Relaxed structures: Ti2RhNiSb2

Films of Ti2RhNiSb2 with (11-20) faces were cut to different thicknesses. Each has the bulk's composition, and bare surfaces. Indices refer to the conventional cell of the ordered crystal (R3m). On the cubic axes of the simpler crystal in which Ni and Rh aren't told apart, (11-20) is of the type {110}. The in-plane lattice was held at the bulk's, and all atoms relaxed.

The (11-20) surface of Ti2RhNiSb2 (R3m), 4.2 Å film, spin-polarized, relaxed in PBEsol:
12
Lattice="7.3622 -0.0001 0 -2.4088 6.885 0 0 0 15.1056" pbc="T T F"
Sb 1.325 1.793 6.262
Sb 3.659 5.175 6.286
Rh -1.12 5.99 6.627
Ti 3.728 0.067 6.746
Ni 3.777 2.591 6.67
Ti 6.168 3.4 6.762
Ti 4.964 6.842 8.344
Ti 2.524 3.509 8.359
Ni 2.573 6.034 8.436
Rh 0.084 2.548 8.479
Sb 4.864 1.732 8.82
Sb 0.12 5.235 8.844

The (11-20) surface of Ti2RhNiSb2 (R3m), 6.3 Å film, relaxed in PBEsol:
18
Lattice="7.3622 -0.0001 0 -2.4088 6.885 0 0 0 17.2112" pbc="T T F"
Sb 1.297 1.819 6.299
Sb 3.634 5.182 6.379
Ti 3.696 0.069 6.625
Ti 6.137 3.461 6.625
Rh -1.125 6.003 6.618
Ni 3.751 2.59 6.679
Sb 4.98 1.666 8.606
Rh 0.051 2.587 8.606
Ti 2.57 3.424 8.606
Sb 0.217 5.162 8.606
Ni 2.557 6.037 8.606
Ti -2.317 6.807 8.606
Ni 3.751 2.59 10.533
Ti 3.696 0.069 10.586
Ti 6.137 3.461 10.587
Rh -1.125 6.003 10.593
Sb 3.634 5.182 10.832
Sb 1.297 1.819 10.912

The (11-20) surface of Ti2RhNiSb2 (R3m), 8.4 Å film, relaxed in PBEsol:
24
Lattice="7.3622 -0.0001 0 -2.4088 6.885 0 0 0 19.3168" pbc="T T F"
Sb 1.296 1.838 6.262
Sb 3.625 5.177 6.348
Ti 3.711 0.085 6.624
Ti 6.124 3.444 6.61
Rh -1.128 6.021 6.626
Ni 3.752 2.587 6.716
Ti -2.351 6.849 8.513
Rh 0.052 2.568 8.587
Ti 2.534 3.45 8.57
Sb 0.182 5.167 8.64
Ni 2.552 6.039 8.603
Sb 4.953 1.691 8.675
Sb 3.749 5.133 10.642
Ti 3.739 0.007 10.747
Sb 1.386 1.725 10.677
Ni 3.757 2.597 10.714
Rh -1.152 6.011 10.729
Ti -1.146 3.407 10.804
Ni 2.548 6.029 12.601
Ti 7.328 0.001 12.707
Rh 0.076 2.578 12.691
Ti 2.506 3.527 12.693
Sb 4.83 1.734 12.969
Sb 0.092 5.28 13.055

The (11-20) surface of Ti2RhNiSb2 (R3m), 10.5 Å film, spin-polarized, relaxed in PBEsol:
30
Lattice="7.3622 -0.0001 0 -2.4088 6.885 0 0 0 21.4225" pbc="T T F"
Sb 1.276 1.845 6.263
Sb 3.615 5.191 6.362
Ti 3.696 0.085 6.612
Ti 6.122 3.46 6.602
Rh -1.143 6.03 6.624
Ni 3.73 2.603 6.714
Ti -2.353 6.85 8.512
Sb 4.952 1.683 8.638
Rh 0.049 2.58 8.605
Ti 2.541 3.445 8.575
Sb 0.187 5.174 8.602
Ni 2.557 6.03 8.645
Ti 3.736 0.01 10.711
Sb 1.361 1.729 10.711
Ni 3.768 2.584 10.711
Ti -1.167 3.431 10.711
Sb 3.74 5.15 10.711
Rh -1.116 5.988 10.711
Sb 4.952 1.683 12.784
Rh 0.049 2.58 12.818
Ti 2.541 3.445 12.848
Sb 0.187 5.174 12.82
Ni 2.557 6.03 12.778
Ti -2.353 6.85 12.91
Ni 3.73 2.603 14.709
Ti 3.696 0.085 14.81
Ti 6.122 3.46 14.82
Rh -1.143 6.03 14.799
Sb 3.615 5.191 15.061
Sb 1.276 1.845 15.159
